Relaxed structures: Au3Ru on amorphous Al2O3

The learned potential PET-MAD made the oxide and the electrode by melting and quenching. DFT then relaxed the atoms toward forces of 0.1 eV/Å.

A periodic stack of oxide and electrode (Al58Au56O87Ru19), relaxed in r2SCAN:
220
Lattice="10.5 0 0 0 10.5 0 0 0 27.6388" pbc="T T T"
O 7.632 8.037 0.002
Al 9.973 2.943 0.377
O 1.968 5.538 0.478
O 6.993 5.307 0.634
Al 0.326 5.962 0.646
O 1.264 2.83 1.02
O 4.362 1.297 1.129
O 4.168 4.197 1.148
O 9.148 1.506 1.167
O 6.596 2.839 1.349
O 9.902 4.549 1.275
O 2.569 9.184 1.298
Al 4.962 9.987 1.422
O 6.744 10.314 1.387
Al 10.017 10.469 1.535
Al 7.466 1.363 1.716
Al 7.335 8.615 1.702
O 0.333 7.337 1.818
Al 4.922 2.775 1.948
Al 2.866 5.144 1.903
O 5.55 8.222 1.874
O 0.939 0.644 2.238
O 9.016 9.223 2.324
Al 7.026 5.51 2.402
Al 1.884 7.966 2.371
O 3.14 6.781 2.616
O 7.85 7.072 2.588
Al 1.398 2.487 2.758
Al 2.493 10.472 2.838
Al 9.616 4.332 3.02
Al 9.495 7.525 3.094
O 4.262 10.142 3.1
Al 4.78 7.257 3.151
O 2.159 4.245 3.274
O 7.9 4.225 3.254
O 5.528 5.666 3.311
O 7.486 1.467 3.435
O 2.647 1.596 3.628
O 10.37 2.871 3.618
O 5.332 3.026 3.639
O 10 5.839 3.692
O 1.642 9.104 3.73
Al 7.126 3.023 4.346
Al 4.866 4.38 4.738
O 4.83 8.139 4.677
Al 4.933 9.92 4.748
O 9.723 0.219 4.838
O 9.918 7.956 4.802
Al 7.961 0.566 4.88
Al 2.318 4.73 5.095
Al 0.394 9.377 5.065
Al 10.121 1.967 5.178
O 3.773 5.776 5.211
O 6.533 10.25 5.268
Al 2.8 1.805 5.39
Al 10.063 6.244 5.424
O 8.388 2.256 5.531
O 3.474 3.413 5.543
O 6.387 4.114 5.612
O 3.651 0.241 5.766
O 1.157 2.075 5.913
O 1.022 5.47 5.916
Al 4.483 7.139 6.107
O 8.649 5.773 6.223
O 1.164 9.544 6.558
Al 7.108 5.29 6.716
O 5.89 6.51 6.893
Al 2.786 9.724 7.031
O 3.585 8.194 7.127
Au 5.685 1.55 8.607
Au 8.439 1.62 8.631
Au 0.451 5.527 8.632
Au 2.921 1.179 8.736
Au 0.529 2.811 8.714
Au 8.392 4.257 8.913
Au 2.903 4.253 8.984
Au 8.354 6.913 9.041
Au 5.672 4.207 9.072
Au 8.053 9.548 9.121
Au 0.311 0.165 9.207
Au 5.604 6.921 9.2
Au 2.825 7.058 9.165
Au 5.286 9.581 9.42
Au 0.252 8.024 9.758
Au 2.639 9.571 10.501
Au 4.113 2.572 10.841
Au 6.969 2.165 11.098
Au 9.739 2.75 11.189
Au 9.959 5.548 11.289
Au 6.871 5.624 11.417
Au 8.942 0.139 11.569
Ru 1.74 3.825 11.587
Au 4.809 7.869 11.634
Au 2.023 6.695 11.793
Au 8.502 7.904 11.769
Au 4.958 0.248 12.07
Au 4.236 5.118 12.149
Ru 1.296 1.034 12.196
Ru 0.531 9.058 12.4
Au 8.227 3.915 13.172
Ru 3.025 2.607 13.321
Au 5.634 3.112 13.335
Ru 2.806 9.49 13.259
Ru 0.493 3.041 13.646
Au 6.63 9.025 13.563
Au 7.453 1.123 13.779
Ru 10.151 0.373 14.041
Ru 2.043 4.989 13.981
Ru 10.084 5.75 13.966
Au 7.154 6.447 14.172
Au 4.349 7.288 14.258
Ru 1.341 7.689 14.285
Ru 9.378 8.333 14.327
Ru 1.972 0.714 14.688
Au 4.714 0.874 14.938
Au 4.56 4.691 15.306
Ru 9.258 2.598 15.464
Ru 2.388 2.916 15.756
Ru 8.506 4.913 15.846
Ru 0.482 4.461 15.924
Au 6.606 2.845 16.008
Ru 0.446 9.424 16.011
Au 3.168 9.149 16.056
Au 8.286 10.345 16.053
Ru 10.266 6.887 16.222
Au 2.592 6.375 16.3
Au 5.878 8.976 16.275
Ru 0.421 1.393 16.562
Au 6.303 6.255 16.886
Au 4.314 2.644 17.604
Au 8.205 8.146 17.725
Au 7.052 1.091 18.269
Au 4.572 10.407 18.262
Au 9.313 2.947 18.376
Au 1.851 10.405 18.448
Au 1.645 2.701 18.52
Au 4.138 5.321 18.462
Au 1.32 5.45 18.533
Au 9.068 5.641 18.535
Au 9.595 0.083 18.571
Au 6.688 4.048 18.578
Au 3.252 7.953 18.605
Au 0.338 8.05 18.666
Au 5.106 1.935 20.084
O 2.563 3.243 20.562
Al 2.744 4.997 20.714
O 3.751 8.086 20.892
Al 8.759 3.83 21.043
O 7.107 4.476 20.988
O 6.833 9.58 21.093
O 8.264 2.054 21.299
O 9.465 7.781 21.257
O 10.475 3.103 21.488
O 1.633 6.305 21.514
O 6.29 7.177 21.472
Al 5.261 8.709 21.463
Al 7.83 8.141 21.604
Al 5.898 5.451 21.739
Al 7.18 0.725 21.755
O 0.73 0.779 21.795
Al 1.686 2.455 21.842
O 4.143 5.125 21.81
Al 10.436 6.635 22.11
Al 9.687 1.501 22.244
O 9.494 5.14 22.239
Al 2.805 7.506 22.23
O 5.708 1.433 22.316
O 8.602 0.122 22.805
O 2.811 1.359 22.857
Al 1.683 0.006 23.028
O 1.782 8.751 22.951
O 4.731 9.395 22.957
O 1.83 3.953 23.101
Al 0.041 4.025 23.233
O 7.756 8.104 23.404
Al 4.414 1.654 23.461
O 6.276 5.411 23.542
Al 3.335 4.784 23.669
O 3.34 6.662 23.677
O 10.056 2.371 23.756
O 4.562 3.381 23.865
O 0.148 6.906 23.95
Al 6.697 6.979 24.239
Al 8.442 9.583 24.221
Al 6.126 3.903 24.501
O 7.447 2.731 24.564
Al 0.98 8.417 24.576
Al 5.239 9.584 24.582
O 0.863 10.264 24.603
O 9.867 4.536 24.868
O 6.895 10.096 24.917
O 4.548 0.709 24.995
O 5.346 7.844 25.018
Al 9.519 6.199 25.231
Al 9.28 2.845 25.286
O 9.546 8.668 25.285
Al 7.261 1.207 25.499
O 3.268 5.141 25.474
Al 3.755 6.907 25.474
O 8.979 0.862 25.586
O 7.703 6.406 25.588
O 2.392 8.208 25.871
Al 0.164 0.436 26.119
O 5.822 4.232 26.217
O 0.32 2.308 26.441
O 3.535 2.727 26.682
Al 4.609 1.226 26.838
O 6.314 1.727 26.821
O 1.919 0.451 26.881
O 8.598 3.339 26.919
Al 4.133 4.562 26.912
O 10.064 6.723 26.882
O 4.769 6.427 26.999
Al 9.256 8.339 26.996
Al 6.579 6.589 27.106
Al 1.972 2.193 27.188
Al 2.756 9.429 27.184
O 4.471 9.884 27.232
Al 6.942 3.595 27.436
O 10.166 9.773 27.526

A periodic stack of oxide and electrode (Al58Au56O87Ru19), relaxed in r2SCAN:
220
Lattice="10.5 0 0 0 10.5 0 0 0 28.1387" pbc="T T T"
Al 0.443 0.404 0.089
O 6.181 3.425 0.279
O 3.515 4.241 0.408
O 8.989 4.562 0.385
Al 2.8 5.946 0.373
O 4.061 1.31 0.528
Al 5.819 1.718 0.514
O 6.268 5.908 0.518
Al 3.59 10.048 0.77
Al 2.916 2.626 0.892
O 1.8 9.849 0.851
O 1.103 5.999 1.038
Al 7.328 4.608 1.102
Al 1.147 8.012 1.078
Al 5.696 7.567 1.192
O 9.842 8.275 1.321
O 4.033 6.727 1.548
Al 10.135 5.251 1.565
O 10.314 1.087 1.747
O 4.96 9.388 1.707
O 6.27 1.311 2.156
O 8.888 6.189 2.41
O 2.465 2.429 2.594
O 0.287 4.043 2.648
O 6.673 7.675 2.645
O 8.119 9.768 2.57
Al 0.66 2.318 2.708
O 1.958 7.832 2.689
Al 6.334 10.048 2.702
O 7.377 4.08 2.77
Al 8.56 8.002 2.806
Al 3.318 6.65 3.204
Al 9.332 0.448 3.285
Al 6.674 2.568 3.419
O 2.752 5.026 3.636
Al 8.078 5.475 3.882
O 0.083 1.517 4.146
O 7.997 1.554 4.056
O 5.043 2.93 4.125
Al 3.165 3.251 4.131
Al 1.09 8.335 4.109
O 10.209 9.427 4.172
Al 0.842 4.906 4.268
O 5.952 9.561 4.327
O 4.282 7.369 4.549
O 8.288 7.431 4.508
Al 6.179 7.639 4.465
O 9.523 4.844 4.708
O 6.44 5.798 4.652
O 0.926 6.687 4.801
O 1.548 3.446 5.079
O 2.266 9.183 5.075
O 3.404 1.719 5.539
Al 0.555 2.114 5.739
O 7.454 3.487 5.802
Al 8.038 1.736 5.904
Al 5.011 2.454 5.936
Al 2.764 0.15 5.99
Al 3.433 8.103 5.964
Al 10.128 9.821 6.042
Al 5.961 9.91 6.065
O 8.623 0.089 6.226
O 6.22 1.175 6.243
Al 6.421 4.872 6.177
Al 8.24 7.479 6.319
O 6.612 8.23 6.303
O 1.032 0.495 6.417
Al 9.14 4.396 6.4
O 9.607 2.647 6.535
O 4.204 9.65 6.523
O 4.96 4.054 6.633
Al 0.778 6.794 6.642
O 9.95 8.107 6.66
O 7.924 5.775 6.815
O 2.389 7.273 7.049
O 0.112 5.239 7.063
Au 0.99 4.366 8.94
Au 5.202 2.554 9.278
Au 3.669 4.873 9.269
Au 2.529 1.83 9.549
Au 7.856 2.994 9.463
Au 8.886 5.557 9.553
Au 7.686 0.273 9.668
Au 7.477 8.049 9.72
Au 6.243 5.313 9.785
Au 2.338 9.607 10.017
Au 4.977 10.38 9.957
Au 10.433 0.667 10.098
Au 10.238 8.376 10.123
Ru 2.16 6.952 10.259
Au 4.824 7.663 10.297
Au 10.011 3.199 11.149
Ru 0.381 5.917 11.248
Ru 2.133 3.996 11.307
Au 4.58 2.159 11.968
Ru 3.616 5.779 12.032
Au 7.314 2.022 12.07
Au 8.049 6.522 12.102
Au 8.484 9.59 12.093
Ru 1.776 1.858 12.262
Ru 0.885 9.834 12.469
Ru 3.368 10.333 12.584
Au 5.929 4.635 12.734
Ru 2.608 7.905 12.794
Ru 10.487 7.519 13.062
Au 5.564 7.63 13.071
Au 6.01 10.343 13.242
Au 9.647 1.26 13.394
Au 8.569 4.082 13.438
Ru 1.462 5.567 13.415
Au 3.397 3.513 13.958
Ru 1.919 0.591 14.435
Au 8.128 8.147 14.367
Au 0.614 3.294 14.486
Ru 3.603 9.052 14.741
Au 7.195 1.913 14.905
Au 4.095 6.049 14.895
Ru 0.093 9.479 14.862
Ru 1.625 7.663 15.045
Au 9.768 5.886 15.212
Au 6.863 5.672 15.317
Au 4.584 0.986 15.478
Au 5.859 8.444 15.954
Au 5.058 3.699 16.349
Au 1.756 5.234 16.286
Au 8.16 10.167 16.33
Au 10.379 1.316 16.387
Au 2.424 2.507 16.526
Au 8.681 3.622 16.462
Au 2.013 9.748 16.892
Au 8.343 7.413 17.084
Au 3.381 7.4 17.255
Ru 6.714 1.944 17.719
Ru 5.85 10.248 17.999
Ru 4.145 1.41 18.186
Au 6.909 5.143 18.23
Au 0.381 3.543 18.253
Au 0.274 8.472 18.658
Au 9.061 0.627 18.844
Au 4.274 5.272 18.822
Au 5.689 7.617 18.789
Au 1.407 0.81 19.016
Au 1.599 6.02 18.977
Ru 3.725 9.515 19.059
Au 9.388 5.946 19.271
Au 8.473 3.24 19.439
Au 8.156 8.637 19.527
Ru 5.612 2.895 19.603
Au 2.702 3.249 19.619
Au 6.595 0.312 20.445
Au 3.909 1.117 20.854
O 3.386 8.565 20.941
Al 10.2 0.753 21.077
O 6.492 6.889 21.423
O 0.01 2.411 21.463
O 1.754 5.092 21.48
O 0.443 9.603 21.47
O 6.046 3.505 21.621
Al 4.827 7.712 21.62
Al 5.95 5.217 21.986
Al 2.017 9.067 21.958
O 4.338 5.948 22.056
Al 0.471 6.109 22.051
O 9.529 7.164 22.241
O 9.068 0.279 22.358
Al 3.063 4.763 22.616
Al 7.798 7.021 22.602
O 1.598 7.457 22.657
Al 9.581 9.078 22.67
O 6.754 0.812 22.838
O 5.138 8.933 22.918
Al 0.494 3.073 22.954
Al 5.839 2.347 23.088
O 2.247 3.191 23.181
O 7.881 8.591 23.332
O 0.016 4.824 23.399
O 7.097 5.565 23.406
O 2.384 10.108 23.393
Al 8.458 1.362 23.679
O 4.617 3.765 23.722
Al 6.699 9.796 23.83
O 4.488 1.194 23.894
O 10.263 1.803 24.099
O 7.368 2.875 24.056
Al 4.066 9.83 24.075
O 10.456 9.328 24.201
Al 3.327 2.415 24.346
O 2.967 5.645 24.264
Al 2.144 7.173 24.261
Al 0.91 0.329 24.641
Al 7.26 4.473 24.801
O 7.987 0.243 25.032
O 3.202 8.322 25.045
Al 10.405 5.362 25.066
Al 4.205 4.814 25.215
O 0.691 6.936 25.247
O 5.581 9.591 25.24
O 2.053 1.528 25.275
O 8.749 4.981 25.633
Al 10.451 8.566 25.79
O 3.332 3.458 25.932
O 5.856 4.71 25.934
O 0.537 4.15 26.289
Al 1.742 2.835 26.408
O 0.724 10.104 26.42
Al 8.175 0.833 26.674
Al 3.433 7.851 26.693
O 9.217 7.89 26.729
O 8.777 2.385 26.806
Al 9.359 3.921 26.936
O 3.992 6.112 26.91
Al 5.89 9.589 26.953
O 6.504 0.691 27.4
O 4.237 9.201 27.453
Al 5.205 4.822 27.681
O 2.138 7.553 27.784
O 9.138 10.415 27.849
O 1.495 2.108 28.016
O 6.839 8.531 28.074
Al 8.68 8.724 28.111

A periodic stack of oxide and electrode (Al58Au56O87Ru19), relaxed in r2SCAN:
220
Lattice="10.5 0 0 0 10.5 0 0 0 27.9833" pbc="T T T"
O 5.433 2.41 0.122
O 7.575 4.129 0.205
O 4.8 5.376 0.217
O 0.575 7.452 0.185
O 6.764 10.415 0.272
Al 6.681 8.714 0.459
Al 5.918 4.061 0.585
O 1.277 1.713 0.656
Al 1.451 3.482 0.809
O 8.379 8.2 0.847
Al 3.246 5.352 1.096
Al 6.529 1.332 1.157
O 5.204 8.349 1.297
O 1.335 9.638 1.276
Al 8.74 3.637 1.374
O 10.477 4.003 1.617
O 8.203 1.914 1.746
O 3.032 3.685 1.704
O 2.537 6.678 1.98
Al 1.169 7.908 1.951
Al 1.611 0.674 2.09
O 5.634 4.08 2.367
O 5.552 1.471 2.635
O 10.125 7.029 2.612
O 8.45 4.691 2.743
O 6.927 6.928 2.709
Al 8.515 7.86 2.682
O 3.131 1.12 2.797
Al 4.18 2.83 2.81
Al 5.35 7.787 2.909
Al 8.942 0.842 2.95
O 0.209 0.887 3.114
Al 6.815 5.187 3.117
O 8.363 9.671 3.075
Al 10.194 5.281 3.181
Al 4.559 0.342 3.564
O 4.491 6.462 3.714
O 1.443 5.106 3.776
O 1.767 8.156 3.808
Al 2.631 6.533 3.851
O 5.141 9.219 3.974
O 3.636 3.456 4.446
O 8.778 1.219 4.698
O 8.38 7.757 4.659
Al 0.257 0.952 4.934
O 6.781 5.227 4.859
O 9.572 5.253 4.928
Al 8.435 9.496 4.907
Al 1.991 3.937 5.043
O 4.481 1.074 5.119
O 0.62 2.701 5.128
Al 1.145 8.902 5.328
O 10.102 9.762 5.326
O 1.808 0.105 5.485
Al 4.915 5.996 5.521
Al 8.192 6.254 5.479
O 3.079 6.072 5.616
Al 5.511 9.18 5.832
Al 4.589 2.817 5.922
O 7.08 10.142 5.861
Al 10.067 3.914 6.002
O 6.327 2.487 6.089
O 5.742 7.452 6.082
Al 7.733 1.463 6.159
Al 3.28 0.566 6.348
O 8.59 3.138 6.517
Al 6.953 4.146 6.479
O 5.122 4.526 6.544
O 1.135 4.629 6.523
O 1.036 7.666 6.5
O 4.107 9.597 6.766
Al 1.852 6.218 6.9
O 3.257 2.244 6.954
O 7.841 5.627 7.066
Au 5.967 7.271 8.447
Au 8.296 0.793 8.717
Au 3.312 7.973 8.793
Au 9.047 5.888 8.924
Au 8.425 8.604 8.92
Au 0.485 0.436 9.033
Au 0.566 7.962 9.048
Au 3.245 3.004 9.17
Au 2.124 5.517 9.29
Au 5.897 9.925 9.375
Au 3.243 0.187 9.458
Au 5.794 2.133 9.572
Au 8.281 3.342 9.553
Au 0.482 3.218 9.784
Ru 5.957 4.89 10.1
Ru 0.076 5.801 11.081
Au 3.873 6.441 11.121
Au 6.463 7.639 11.072
Au 1.238 9.465 11.266
Au 9.64 1.118 11.487
Ru 8.07 5.379 11.497
Au 2.01 1.666 11.636
Ru 4.176 3.706 11.605
Au 9.243 8.205 11.585
Au 4.094 9.09 11.756
Ru 6.849 3.189 11.938
Au 7.235 10.288 11.945
Ru 1.813 4.381 12.149
Au 4.82 1.162 12.218
Ru 9.81 3.768 12.516
Ru 5.731 5.378 12.65
Au 1.821 7.171 12.745
Ru 9.729 6.202 13.395
Ru 8.087 1.946 13.595
Au 2.264 9.872 13.736
Au 7.26 7.516 13.769
Ru 7.768 4.504 13.869
Au 9.304 9.806 13.858
Au 0.367 1.665 14.001
Ru 5.45 3.314 14.037
Ru 3.469 5.08 14.052
Ru 4.365 7.538 14.064
Au 3.011 2.209 14.19
Au 5.674 9.954 14.289
Ru 0.944 4.793 14.378
Ru 5.73 5.725 15.178
Au 0.775 7.564 15.297
Au 9.468 3.274 15.751
Au 7.794 0.796 15.996
Ru 3.376 9.115 15.984
Au 0.656 10.217 16.039
Au 4.819 1.259 16.114
Au 8.618 5.886 16.08
Au 8.364 8.586 16.136
Ru 3.344 6.632 16.159
Ru 5.632 7.978 16.215
Au 6.828 3.412 16.382
Au 4.004 3.935 16.435
Au 1.518 2.584 16.471
Au 0.808 5.46 17.073
Au 1.71 8.3 18.126
Au 6.73 9.843 18.338
Au 7.388 7.083 18.434
Au 3.9 10.364 18.408
Au 1.143 0.624 18.64
Au 8.896 1.479 18.616
Au 4.618 7.667 18.628
Au 9.527 9.254 18.641
Au 6.121 2.026 18.708
Au 8.401 4.314 18.663
Au 5.704 4.852 18.675
Au 2.984 5.336 18.716
Au 3.354 2.522 18.757
Au 0.535 3.375 18.922
Au 10.088 6.598 19.288
O 4.467 7.777 20.899
O 6.199 10.38 21.032
O 2.837 5.13 21.19
O 9.889 3.296 21.294
Al 3.233 6.753 21.555
O 1.651 7.624 21.639
Al 5.003 9.285 21.609
O 6.937 2.833 21.679
Al 8.398 3.928 21.748
O 3.383 10.175 21.719
O 1.788 2.337 21.764
O 8.289 5.747 21.832
Al 9.68 6.901 21.824
O 0.607 0.085 21.942
Al 7.113 1.035 21.914
Al 1.827 9.331 21.99
Al 0.062 1.921 22.13
O 8.833 0.973 22.242
O 4.164 2.658 22.173
Al 2.692 3.778 22.185
O 9.087 8.455 22.2
Al 3.072 1.27 22.369
Al 5.599 3.501 22.627
O 5.628 5.22 22.633
Al 9.602 9.969 22.714
Al 7.19 5.647 23.234
O 5.368 8.823 23.289
O 0 6.44 23.412
O 3.36 6.837 23.368
O 6.402 0.837 23.551
O 8.117 4.081 23.633
Al 1.641 7.219 23.731
O 1.693 8.975 23.737
O 0.182 2.546 23.89
O 2.522 1.003 24.036
O 2.64 3.93 23.993
Al 4.854 7.301 24.222
O 6.783 6.881 24.392
O 9.986 10.214 24.44
O 5.556 3.341 24.479
Al 9.285 3.247 24.734
Al 5.778 9.944 24.662
Al 1.278 10.325 24.825
Al 6.528 1.943 24.917
Al 1.825 2.459 24.887
Al 4.059 4.173 25.084
Al 10.175 6.108 25.166
O 8.252 1.863 25.449
O 7.458 9.528 25.385
O 4.575 5.848 25.499
O 1.351 6.62 25.465
O 4.636 8.692 25.569
Al 8.88 0.142 25.741
O 9.87 4.527 25.721
Al 7.524 7.78 25.678
O 5.423 0.877 25.784
O 1.023 1.303 26.016
O 9.189 7.378 26.078
O 3.358 2.895 26.153
O 1.703 9.388 26.307
Al 3.378 9.14 26.773
Al 4.303 1.586 26.949
Al 4.889 6.712 27.034
O 6.471 7.513 27.075
Al 1.734 6.626 27.157
O 9.797 10.065 27.187
O 3.3 7.446 27.389
Al 1.177 0.239 27.476
O 3.387 0.231 27.538
Al 9.664 8.32 27.615
O 1.97 4.99 27.849

A periodic stack of oxide and electrode (Al58Au56O87Ru19), relaxed in r2SCAN:
220
Lattice="10.5 0 0 0 10.5 0 0 0 28.8668" pbc="T T T"
O 8.034 9.835 0.055
Al 3.815 1.496 0.246
O 4.729 3.032 0.269
O 5.137 0.171 0.522
Al 9.384 5.545 0.484
Al 2.164 5.713 0.513
O 5.781 7.748 0.473
Al 4.511 9.027 0.661
Al 6.365 3.465 0.824
O 8.771 3.848 0.762
Al 9.829 9.822 0.81
Al 6.838 0.247 0.962
O 9.95 1.063 0.989
O 7.244 1.941 0.981
O 0.518 5.254 1.006
O 8.315 6.683 1.072
O 1.214 9.728 1.071
O 2.309 7.323 1.233
Al 1.317 1.027 1.519
O 5.939 5.04 1.733
Al 6.755 6.749 1.704
Al 9.009 2.341 1.774
O 3.132 1.54 2.051
O 2.695 4.759 2.079
O 4.002 9.133 2.348
O 9.414 9.158 2.372
O 0.444 2.713 2.477
Al 0.984 4.411 2.546
O 6.757 10.034 2.613
Al 4.358 4.968 2.663
Al 2.977 7.756 2.807
O 4.313 6.633 3.243
O 1.013 0.332 3.308
O 8.226 2.251 3.315
O 6.996 7.528 3.319
Al 0.329 9.216 3.486
Al 5.152 9.889 3.503
Al 3.759 2.199 3.562
Al 8.051 9.114 3.575
O 5.146 1.116 3.901
O 4.639 3.74 3.879
O 1.655 8.065 3.932
Al 0.781 1.877 4.049
O 0.22 4.913 3.971
Al 6.936 1.555 4.228
Al 5.599 7.209 4.418
O 2.3 2.691 4.528
O 9.526 8.84 4.685
O 5.076 8.785 4.81
O 7.706 0.095 4.948
O 5.929 5.744 5.334
O 10.347 1.445 5.425
O 6.621 2.725 5.522
O 2.48 5.818 5.519
Al 10.296 5.102 5.616
Al 5.36 4.03 5.695
Al 1.689 7.354 5.672
Al 2.442 4.1 5.798
Al 8.992 0.471 6.086
O 8.655 4.71 6.119
O 0.03 6.777 6.114
Al 9.38 8.106 6.289
O 7.79 7.465 6.434
O 0.781 3.845 6.521
Al 7.277 5.84 6.536
O 3.914 3.64 6.57
Al 7.764 3.281 6.749
O 1.741 8.763 6.69
Al 0.16 2.263 7.012
O 9.659 9.683 7.116
O 8.838 1.985 7.21
O 6.52 4.406 7.337
Al 0.89 9.854 7.735
O 1.139 1.092 7.783
Au 3.724 3.834 8.93
Au 4.919 7.686 9.029
Au 2.323 7.332 9.088
Au 7.561 7.42 9.055
Au 10.192 7.26 9.411
Au 6.204 4.908 9.651
Au 1.322 4.773 9.833
Au 8.969 4.834 9.823
Au 1.931 1.798 10.02
Au 3.581 9.867 10.14
Au 0.836 9.621 10.286
Au 6.5 9.867 10.306
Au 4.886 1.742 10.437
Au 9.071 0.492 10.816
Au 7.441 2.705 10.885
Ru 3.78 5.816 10.896
Ru 6.127 7.083 11.392
Au 10.307 3.031 11.467
Au 8.682 8.267 11.624
Ru 3.082 3.627 11.763
Au 2.357 7.835 11.95
Au 0.171 5.982 12.029
Ru 5.556 4.57 12.264
Ru 7.951 5.569 12.533
Au 2.287 0.817 12.674
Au 4.968 9.391 12.657
Au 7.061 0.633 12.865
Au 0.268 9.202 13.142
Ru 4.769 2.186 13.167
Ru 4.536 6.707 13.244
Au 9.64 1.516 13.627
Ru 6.971 7.646 13.64
Ru 7.421 3.264 13.665
Ru 1.46 3.425 13.698
Ru 3.895 4.332 14.099
Ru 9.705 4.361 14.123
Au 1.809 6.278 14.24
Ru 9.361 6.839 14.265
Au 2.863 9.01 14.431
Ru 6.362 5.338 14.526
Au 8.534 9.519 14.825
Ru 3.154 2.025 15.007
Au 5.337 0.253 15.18
Au 1.014 0.386 15.33
Ru 5.559 3.015 15.463
Au 5.206 8.008 15.674
Au 7.832 1.529 15.966
Ru 7.967 4.246 16.134
Au 10.432 2.769 16.247
Au 0.218 8.278 16.175
Au 2.105 4.461 16.306
Ru 10.13 5.639 16.366
Au 7.635 6.924 16.556
Au 4.753 5.311 16.709
Au 2.784 7.312 16.744
Au 3.226 10.165 16.993
Au 7.009 9.63 17.193
Au 9.767 0.149 17.406
Au 3.699 2.5 17.583
Au 6.578 2.864 18.142
Ru 9.1 5.463 18.504
Au 9.208 2.817 18.881
Au 1.044 6.929 18.852
Au 9.02 8.188 18.861
Au 1.273 1.686 18.977
Au 1.142 4.317 19.012
Au 6.389 5.511 18.969
Au 3.645 5.47 19.303
Au 1.134 9.555 19.277
Au 3.597 8.197 19.381
Au 6.299 8.187 19.413
Au 6.301 0.461 19.591
Au 3.625 0.426 19.653
Au 9.04 0.259 19.951
Au 4.742 2.985 20.067
O 9.025 5.595 20.615
Al 9.963 4.293 21.382
Al 9.852 6.982 21.392
O 0.459 8.305 21.632
O 0.391 2.812 21.888
O 3.613 3.707 21.937
O 0.445 5.601 22.152
O 8.852 0.505 22.342
Al 2.168 2.738 22.418
O 8.507 7.76 22.378
O 6.365 5.78 22.458
O 2.331 1.035 22.556
O 8.62 3.646 22.567
Al 4.801 4.831 22.646
Al 9.512 2.054 22.769
Al 1.243 8.602 23.105
Al 8.898 9.406 23.059
Al 1.833 5.55 23.243
O 3.589 6.052 23.175
Al 7.374 4.611 23.371
Al 7.072 7.243 23.395
O 2.908 9.097 23.356
Al 3.357 0.38 23.758
O 5.858 3.751 23.789
O 1.851 3.858 23.841
O 10.47 9.482 23.975
O 1.503 7.08 24.13
Al 3.695 7.632 24.101
O 5.483 7.808 24.052
O 7.557 9.116 24.208
O 3.748 2.057 24.466
O 9.709 2.058 24.539
O 7.872 5.947 24.545
O 4.54 10.213 24.915
Al 5.385 2.521 25.038
Al 6.007 9.253 24.994
Al 2.88 3.55 25.341
O 6.83 1.609 25.427
O 10.346 5.081 25.489
Al 10.474 3.311 25.615
Al 8.505 1.373 25.746
Al 0.067 9.402 25.72
O 2.559 5.337 25.785
Al 1.062 6.413 25.843
O 10.179 7.631 25.925
O 3.421 7.908 25.86
Al 8.907 6.308 26.025
O 1.531 2.673 26.207
O 4.493 3.546 26.225
O 1.51 10.189 26.332
O 9.08 10.252 26.314
Al 3.89 9.6 26.623
O 9.16 2.695 26.802
O 5.686 9.029 26.767
Al 3.4 6.437 26.946
O 5.202 6.138 27.042
O 7.804 7.535 26.962
Al 2.011 1.203 27.105
O 3.731 0.82 27.28
Al 6.144 7.498 27.542
Al 8.664 8.961 27.531
O 9.075 5.368 27.6
O 1.66 6.858 27.647
Al 4.899 4.361 27.722
Al 8.365 3.788 27.866
O 6.667 4.048 28.016
O 3.437 5.202 28.342
O 10.248 8.715 28.304
O 3.324 8.87 28.252
Al 1.59 8.42 28.74
O 1.964 1.631 28.802
